Relaxed structures from a DFT study of AlH(N(CH3)2)2 adsorbed on Al/Rh-terminated RhAl(110)

They can include metastable forms and reference structures, such as a clean host or a free molecule. Learned potentials proposed many of the starting structures, and made any amorphous part.

A slab (Al33C4H13N2Rh32), relaxed in rev-vdW-DF2 with the first 32 atoms held:
84
Lattice="10.3569 0 0 -3.4523 9.7646 0 0 0 25" pbc="T T F"
Rh 0.863 1.221 6
Al 3.452 1.221 6
Rh 6.042 1.221 6
Al 8.631 1.221 6
Al 0 3.662 6
Rh 2.589 3.662 6
Al 5.178 3.662 6
Rh 7.768 3.662 6
Rh -0.863 6.103 6
Al 1.726 6.103 6
Rh 4.315 6.103 6
Al 6.905 6.103 6
Al -1.726 8.544 6
Rh 0.863 8.544 6
Al 3.452 8.544 6
Rh 6.042 8.544 6
Al 0 0 8.114
Rh 2.589 0 8.114
Al 5.178 0 8.114
Rh 7.768 0 8.114
Rh -0.863 2.441 8.114
Al 1.726 2.441 8.114
Rh 4.315 2.441 8.114
Al 6.905 2.441 8.114
Al -1.726 4.882 8.114
Rh 0.863 4.882 8.114
Al 3.452 4.882 8.114
Rh 6.042 4.882 8.114
Rh -2.589 7.324 8.114
Al 0 7.324 8.114
Rh 2.589 7.324 8.114
Al 5.179 7.324 8.114
Rh 0.874 1.218 10.18
Rh 6.036 1.222 10.184
Al 8.631 1.218 10.232
Rh 2.592 3.657 10.184
Al 5.171 3.651 10.22
Rh 7.77 3.664 10.187
Rh -0.891 6.113 10.205
Al 1.724 6.102 10.232
Rh 4.317 6.106 10.187
Rh 6.06 8.52 10.205
Al -1.715 8.559 10.23
Rh 0.857 8.554 10.18
Al 3.458 1.228 10.255
Al -0.007 3.668 10.253
Al 6.901 6.097 10.265
Al 3.46 8.54 10.253
Rh 7.766 0.012 12.242
Rh -0.85 2.42 12.24
Rh 0.876 4.885 12.242
Rh 2.565 7.329 12.24
Rh 2.593 0.005 12.25
Rh 4.336 2.471 12.259
Rh 6.055 4.901 12.264
Rh -2.572 7.347 12.348
Al 5.189 0.015 12.419
Al 1.737 2.456 12.418
Al 6.922 2.474 12.426
Al 3.477 4.91 12.426
Al 0.003 7.296 12.385
Al 6.878 9.758 12.385
Al -1.646 4.781 12.786
Al 5.056 7.365 12.788
H -2.383 7.617 13.97
Al 6.868 6.05 14.274
N 8.332 5.023 14.938
N 5.412 7.088 14.94
H 7.169 3.255 15.146
H 4.137 5.4 15.147
H -0.691 6.661 15.201
H 6.505 8.896 15.196
H 8.908 3.047 15.496
H 0.013 5.06 15.55
H 3.357 6.967 15.5
C 8.05 3.735 15.6
C -0.901 5.676 15.638
C 4.293 6.389 15.603
C 5.652 8.365 15.64
H 4.763 9.017 15.56
H 7.848 3.887 16.676
H -1.132 5.81 16.71
H 4.505 6.248 16.678
H 5.867 8.191 16.71

A slab (Al33C4H13N2Rh32), relaxed in rev-vdW-DF2 with the first 32 atoms held:
84
Lattice="10.3569 0 0 -3.4523 9.7646 0 0 0 25" pbc="T T F"
Rh 0.863 1.221 6
Al 3.452 1.221 6
Rh 6.042 1.221 6
Al 8.631 1.221 6
Al 0 3.662 6
Rh 2.589 3.662 6
Al 5.178 3.662 6
Rh 7.768 3.662 6
Rh -0.863 6.103 6
Al 1.726 6.103 6
Rh 4.315 6.103 6
Al 6.905 6.103 6
Al -1.726 8.544 6
Rh 0.863 8.544 6
Al 3.452 8.544 6
Rh 6.042 8.544 6
Al 0 0 8.114
Rh 2.589 0 8.114
Al 5.178 0 8.114
Rh 7.768 0 8.114
Rh -0.863 2.441 8.114
Al 1.726 2.441 8.114
Rh 4.315 2.441 8.114
Al 6.905 2.441 8.114
Al -1.726 4.882 8.114
Rh 0.863 4.882 8.114
Al 3.452 4.882 8.114
Rh 6.042 4.882 8.114
Rh -2.589 7.324 8.114
Al 0 7.324 8.114
Rh 2.589 7.324 8.114
Al 5.179 7.324 8.114
Rh 0.874 1.218 10.18
Rh 6.036 1.222 10.184
Al 8.631 1.218 10.232
Rh 2.592 3.657 10.184
Al 5.17 3.651 10.22
Rh 7.77 3.665 10.187
Rh -0.891 6.112 10.205
Al 1.724 6.102 10.232
Rh 4.317 6.106 10.186
Rh 6.06 8.521 10.206
Al -1.715 8.559 10.23
Rh 0.857 8.554 10.18
Al 3.457 1.228 10.255
Al -0.007 3.668 10.253
Al 6.901 6.097 10.265
Al 3.46 8.54 10.253
Rh 7.766 0.013 12.241
Rh -0.85 2.421 12.24
Rh 0.876 4.885 12.242
Rh 2.566 7.329 12.24
Rh 2.593 0.005 12.25
Rh 4.336 2.471 12.258
Rh 6.055 4.902 12.264
Rh -2.572 7.347 12.347
Al 5.189 0.015 12.418
Al 1.737 2.456 12.418
Al 6.922 2.474 12.426
Al 3.478 4.91 12.426
Al 0.003 7.296 12.385
Al 6.878 9.759 12.385
Al -1.646 4.782 12.788
Al 5.057 7.367 12.787
H -2.381 7.614 13.97
Al 6.867 6.05 14.275
N 8.333 5.024 14.94
N 5.414 7.093 14.939
H 7.169 3.257 15.149
H 4.13 5.411 15.151
H -0.69 6.662 15.201
H 6.519 8.894 15.199
H 8.908 3.049 15.499
H 3.359 6.984 15.5
H 4.776 9.03 15.546
C 8.05 3.736 15.603
H 0.013 5.061 15.55
C -0.9 5.677 15.639
C 4.292 6.401 15.603
C 5.658 8.371 15.637
H 7.848 3.89 16.678
H -1.131 5.811 16.711
H 4.503 6.263 16.679
H 5.86 8.199 16.709

A slab (Al33C4H13N2Rh32), relaxed in rev-vdW-DF2 with the first 32 atoms held:
84
Lattice="10.3569 0 0 -3.4523 9.7646 0 0 0 25" pbc="T T F"
Rh 0.863 1.221 6
Al 3.452 1.221 6
Rh 6.042 1.221 6
Al 8.631 1.221 6
Al 0 3.662 6
Rh 2.589 3.662 6
Al 5.178 3.662 6
Rh 7.768 3.662 6
Rh -0.863 6.103 6
Al 1.726 6.103 6
Rh 4.315 6.103 6
Al 6.905 6.103 6
Al -1.726 8.544 6
Rh 0.863 8.544 6
Al 3.452 8.544 6
Rh 6.042 8.544 6
Al 0 0 8.114
Rh 2.589 0 8.114
Al 5.178 0 8.114
Rh 7.768 0 8.114
Rh -0.863 2.441 8.114
Al 1.726 2.441 8.114
Rh 4.315 2.441 8.114
Al 6.905 2.441 8.114
Al -1.726 4.882 8.114
Rh 0.863 4.882 8.114
Al 3.452 4.882 8.114
Rh 6.042 4.882 8.114
Rh -2.589 7.324 8.114
Al 0 7.324 8.114
Rh 2.589 7.324 8.114
Al 5.179 7.324 8.114
Rh 0.865 1.223 10.187
Rh 6.045 1.216 10.184
Al 8.623 1.209 10.22
Rh 2.561 3.671 10.206
Al 5.176 3.661 10.231
Rh 7.77 3.664 10.186
Rh -0.845 6.079 10.206
Al 1.737 6.118 10.23
Rh 4.309 6.112 10.18
Al -1.726 8.542 10.232
Rh 0.874 8.541 10.18
Rh 6.036 8.545 10.184
Al 3.446 1.227 10.253
Al -0.004 3.656 10.265
Al 6.913 6.099 10.253
Al 3.457 8.551 10.255
Rh 4.328 2.443 12.241
Rh 6.018 4.888 12.24
Rh -2.591 7.336 12.241
Rh -0.85 9.744 12.24
Rh 7.789 0.029 12.258
Rh -0.85 2.46 12.264
Rh 0.88 4.906 12.348
Rh 2.593 7.329 12.25
Al 0.018 0.033 12.426
Al 5.189 0.015 12.419
Al 6.93 2.469 12.425
Al 3.456 4.856 12.384
Al -0.027 7.318 12.385
Al 5.189 7.338 12.419
Al 1.807 2.342 12.785
Al 8.51 4.924 12.787
H 1.067 5.175 13.971
Al -0.037 3.607 14.275
N 1.432 2.585 14.937
N -1.493 4.648 14.938
H 0.276 0.814 15.149
H 7.585 2.962 15.146
H 2.761 4.228 15.197
H -0.394 6.453 15.201
H 2.016 0.611 15.493
H 3.473 2.63 15.539
H 6.809 4.532 15.497
C 1.156 1.296 15.6
C 2.557 3.241 15.633
C 7.743 3.952 15.6
C -1.253 5.925 15.638
H -2.137 6.581 15.55
H 0.958 1.448 16.677
H 2.33 3.372 16.706
H 7.955 3.812 16.676
H -1.049 5.752 16.711

A slab (Al33C4H13N2Rh32), relaxed in rev-vdW-DF2 with the first 32 atoms held:
84
Lattice="10.3569 0 0 -3.4523 9.7646 0 0 0 25" pbc="T T F"
Rh 0.863 1.221 6
Al 3.452 1.221 6
Rh 6.042 1.221 6
Al 8.631 1.221 6
Al 0 3.662 6
Rh 2.589 3.662 6
Al 5.178 3.662 6
Rh 7.768 3.662 6
Rh -0.863 6.103 6
Al 1.726 6.103 6
Rh 4.315 6.103 6
Al 6.905 6.103 6
Al -1.726 8.544 6
Rh 0.863 8.544 6
Al 3.452 8.544 6
Rh 6.042 8.544 6
Al 0 0 8.114
Rh 2.589 0 8.114
Al 5.178 0 8.114
Rh 7.768 0 8.114
Rh -0.863 2.441 8.114
Al 1.726 2.441 8.114
Rh 4.315 2.441 8.114
Al 6.905 2.441 8.114
Al -1.726 4.882 8.114
Rh 0.863 4.882 8.114
Al 3.452 4.882 8.114
Rh 6.042 4.882 8.114
Rh -2.589 7.324 8.114
Al 0 7.324 8.114
Rh 2.589 7.324 8.114
Al 5.179 7.324 8.114
Rh 0.866 1.216 10.184
Al 3.445 1.209 10.22
Rh 6.044 1.223 10.186
Al -0.002 3.661 10.231
Rh 2.591 3.664 10.187
Rh 7.739 3.671 10.206
Rh -0.869 6.112 10.18
Rh 4.334 6.079 10.205
Al 6.915 6.118 10.23
Rh 0.858 8.545 10.184
Al 3.452 8.541 10.232
Rh 6.053 8.541 10.18
Al 8.624 1.227 10.253
Al 5.174 3.656 10.265
Al 1.735 6.098 10.254
Al -1.721 8.551 10.255
Rh -0.85 2.443 12.241
Rh 0.84 4.888 12.24
Rh 2.587 7.335 12.242
Rh 4.329 9.744 12.24
Rh 2.61 0.029 12.258
Rh 4.33 2.459 12.264
Rh 6.058 4.906 12.347
Rh -2.585 7.329 12.25
Al 0.011 0.015 12.418
Al 5.197 0.033 12.426
Al 1.752 2.469 12.426
Al 8.634 4.855 12.384
Al 0.011 7.338 12.419
Al 5.152 7.317 12.385
Al 6.986 2.341 12.786
Al 3.33 4.923 12.79
H 6.246 5.174 13.97
Al 5.143 3.607 14.275
N 6.612 2.586 14.939
N 3.685 4.644 14.94
H 2.409 2.955 15.147
H 5.456 0.815 15.151
H 7.939 4.23 15.196
H 4.783 6.449 15.204
H 7.196 0.612 15.496
H 8.652 2.632 15.54
H 1.632 4.523 15.503
C 6.336 1.297 15.602
C 7.737 3.243 15.634
C 2.567 3.944 15.603
C 3.926 5.919 15.644
H 3.04 6.573 15.562
H 6.138 1.449 16.679
H 7.51 3.376 16.707
H 2.781 3.802 16.678
H 4.135 5.742 16.714

A slab (Al33C4H13N2Rh32), relaxed in rev-vdW-DF2 with the first 32 atoms held:
84
Lattice="10.3569 0 0 -3.4523 9.7646 0 0 0 25" pbc="T T F"
Rh 0.863 1.221 6
Al 3.452 1.221 6
Rh 6.042 1.221 6
Al 8.631 1.221 6
Al 0 3.662 6
Rh 2.589 3.662 6
Al 5.178 3.662 6
Rh 7.768 3.662 6
Rh -0.863 6.103 6
Al 1.726 6.103 6
Rh 4.315 6.103 6
Al 6.905 6.103 6
Al -1.726 8.544 6
Rh 0.863 8.544 6
Al 3.452 8.544 6
Rh 6.042 8.544 6
Al 0 0 8.114
Rh 2.589 0 8.114
Al 5.178 0 8.114
Rh 7.768 0 8.114
Rh -0.863 2.441 8.114
Al 1.726 2.441 8.114
Rh 4.315 2.441 8.114
Al 6.905 2.441 8.114
Al -1.726 4.882 8.114
Rh 0.863 4.882 8.114
Al 3.452 4.882 8.114
Rh 6.042 4.882 8.114
Rh -2.589 7.324 8.114
Al 0 7.324 8.114
Rh 2.589 7.324 8.114
Al 5.179 7.324 8.114
Rh 0.834 1.23 10.206
Al 3.45 1.22 10.232
Rh 6.043 1.223 10.186
Rh 7.786 3.638 10.206
Al 0.01 3.677 10.23
Rh 2.583 3.671 10.18
Rh -0.852 6.1 10.18
Rh 4.31 6.104 10.184
Al 6.905 6.101 10.232
Rh 0.866 8.539 10.184
Al 3.444 8.533 10.22
Rh 6.043 8.547 10.187
Al 8.626 1.215 10.265
Al 5.186 3.658 10.254
Al 1.731 6.11 10.255
Al -1.733 8.55 10.253
Rh 2.601 0.002 12.241
Rh 4.291 2.446 12.24
Rh 6.039 4.895 12.241
Rh -2.576 7.303 12.24
Rh 7.78 0.019 12.263
Rh -0.847 2.465 12.348
Rh 0.867 4.888 12.25
Rh 2.61 7.353 12.258
Al 5.203 0.028 12.426
Al 1.729 2.414 12.385
Al 3.462 4.897 12.419
Al 8.604 4.876 12.385
Al 0.01 7.338 12.418
Al 5.195 7.356 12.426
Al 6.782 2.484 12.79
Al -3.373 9.664 12.787
H -0.657 2.733 13.971
Al 8.592 1.167 14.276
N 10.058 0.14 14.939
N 7.138 2.207 14.941
H 5.858 0.52 15.15
H 1.036 1.778 15.201
H 8.238 4.01 15.204
H 5.44 8.138 15.151
H 1.739 0.177 15.548
H 5.083 2.09 15.504
H 7.179 7.929 15.5
C 0.826 0.792 15.637
C 6.018 1.51 15.605
C 7.379 3.483 15.643
H 6.495 4.139 15.557
C 6.322 8.618 15.603
H 0.596 0.926 16.71
H 6.231 1.368 16.68
H 7.585 3.308 16.714
H 6.122 8.772 16.679
